Relaxed structures: I-42m Cu2CdGeTe4(001) on Fm-3m NiO(100)

1 cell of Cu2CdGeTe4(001) on 2 of NiO(100), with [100] along [01-1]; the film is strained by −4.5% and −4.7% in the plane and +6.2% along its normal. The learned potential PET-MAD placed the film on the substrate, for up to three pairs of terminations. DFT then relaxed up to 6 Å on each side of the interface, with the rest of the substrate held and the rest of the film rigid, and the same atoms of each slab alone.

The interface (4 Cd, 8 Cu, 4 Ge, 36 Ni, 36 O and 16 Te atoms), relaxed in r2SCAN+rVV10:
104
Lattice="0 5.8625 0 -5.8727 0 0 0 0 56" pbc="T T F"
O -4.407 1.442 6.8
O -1.47 1.442 6.8
Ni -2.939 2.907 6.814
Ni -0.003 2.907 6.814
O -4.407 4.373 6.8
O -1.471 4.373 6.8
Ni -2.939 5.839 6.812
Ni -0.003 5.839 6.812
Ni -4.407 1.441 8.91
Ni -1.471 1.441 8.91
O -2.939 2.906 8.932
O -0.003 2.906 8.932
Ni -4.407 4.372 8.911
Ni -1.471 4.372 8.911
O -2.938 5.838 8.929
O -0.002 5.838 8.929
O -4.405 1.441 11.032
O -1.469 1.441 11.032
Ni -2.937 2.906 11.014
Ni -0.001 2.906 11.014
O -4.406 4.372 11.032
O -1.469 4.372 11.032
Ni -2.938 5.838 11.013
Ni -0.001 5.838 11.013
Ni -4.404 1.44 13.123
Ni -1.468 1.44 13.123
O -2.936 2.906 13.123
O 0 2.906 13.123
Ni -4.404 4.371 13.123
Ni -1.468 4.371 13.123
O -2.936 5.837 13.123
O 0 5.837 13.123
O -4.404 1.445 15.198
O -1.468 1.445 15.198
Ni -2.936 2.911 15.198
Ni 0 2.911 15.198
O -4.404 4.376 15.198
O -1.468 4.376 15.198
Ni -2.936 5.842 15.198
Ni 0 5.842 15.198
Ni -4.404 1.45 17.272
Ni -1.468 1.45 17.272
O -2.936 2.916 17.272
O 0 2.916 17.272
Ni -4.404 4.382 17.272
Ni -1.468 4.382 17.272
O -2.936 5.847 17.272
O 0 5.847 17.272
O -4.405 1.451 19.36
O -1.468 1.451 19.356
Ni -5.872 2.917 19.365
Ni -2.937 2.917 19.36
O -4.404 4.383 19.358
O -1.468 4.382 19.356
Ni -5.872 5.848 19.36
Ni -2.937 5.848 19.365
Ni -4.404 1.455 21.449
Ni -1.467 1.454 21.448
O -2.946 2.913 21.445
Ni -1.468 4.386 21.441
O -5.862 5.853 21.446
O -5.864 2.918 21.454
Ni -4.404 4.386 21.462
O -2.945 5.852 21.454
O -4.405 1.462 23.543
O -1.468 1.463 23.465
Ni -2.912 2.954 23.5
O -4.404 4.394 23.511
O -1.468 4.393 23.459
Ni -0.025 5.838 23.503
Ni -0.021 2.934 23.56
Ni -2.915 5.852 23.562
Cu -4.395 1.447 25.57
Te -0.228 2.972 26.538
Te -2.689 5.787 26.536
Cd -4.397 4.382 28.231
Ge -1.462 1.449 28.274
Te -0.055 0.053 29.983
Te -2.87 2.845 29.983
Cu -4.397 1.448 31.416
Cu -1.462 4.38 31.417
Te -5.792 2.989 32.863
Te -3.004 5.771 32.864
Cd -1.464 1.451 34.584
Ge -4.4 4.381 34.586
Te -3.005 2.988 36.306
Te -5.794 5.773 36.305
Cu -4.399 1.448 37.754
Cu -1.461 4.379 37.753
Te -2.855 0.057 39.2
Te -0.068 2.839 39.202
Ge -1.463 1.45 40.923
Cd -4.4 4.383 40.921
Te -0.069 0.057 42.643
Te -2.858 2.841 42.642
Cu -4.397 1.448 44.09
Cu -1.462 4.38 44.091
Te -5.832 2.97 45.532
Te -2.972 5.786 45.532
Ge -4.403 4.378 47.198
Cd -1.463 1.441 47.354
Te -5.494 0.084 48.973
Te -3.255 2.848 48.973
Cu -1.46 4.423 49.051

The strained slab of I-42m Cu2CdGeTe4(001) alone (4 Cd, 8 Cu, 4 Ge and 16 Te atoms), relaxed in r2SCAN+rVV10:
32
Lattice="0 5.8625 0 -5.8727 0 0 0 0 35.84" pbc="T T F"
Cu -4.402 1.443 6.622
Te -0.336 2.993 6.699
Te -2.593 5.758 6.698
Cd -4.401 4.377 8.338
Ge -1.466 1.444 8.483
Te -2.895 2.852 10.15
Te -0.035 0.038 10.15
Cu -4.401 1.445 11.583
Cu -1.465 4.377 11.584
Te -5.795 2.986 13.03
Te -3.007 5.768 13.031
Cd -1.466 1.448 14.751
Ge -4.403 4.378 14.752
Te -3.008 2.985 16.473
Te -5.797 5.77 16.472
Cu -4.402 1.445 17.921
Cu -1.464 4.376 17.92
Te -2.858 0.054 19.367
Te -0.071 2.836 19.368
Ge -1.466 1.447 21.09
Cd -4.403 4.38 21.088
Te -0.072 0.054 22.81
Te -2.861 2.838 22.809
Cu -4.401 1.445 24.257
Cu -1.465 4.377 24.258
Te -5.835 2.967 25.699
Te -2.975 5.783 25.698
Ge -4.406 4.375 27.365
Cd -1.466 1.438 27.52
Te -5.497 0.081 29.14
Te -3.258 2.845 29.14
Cu -1.463 4.42 29.218
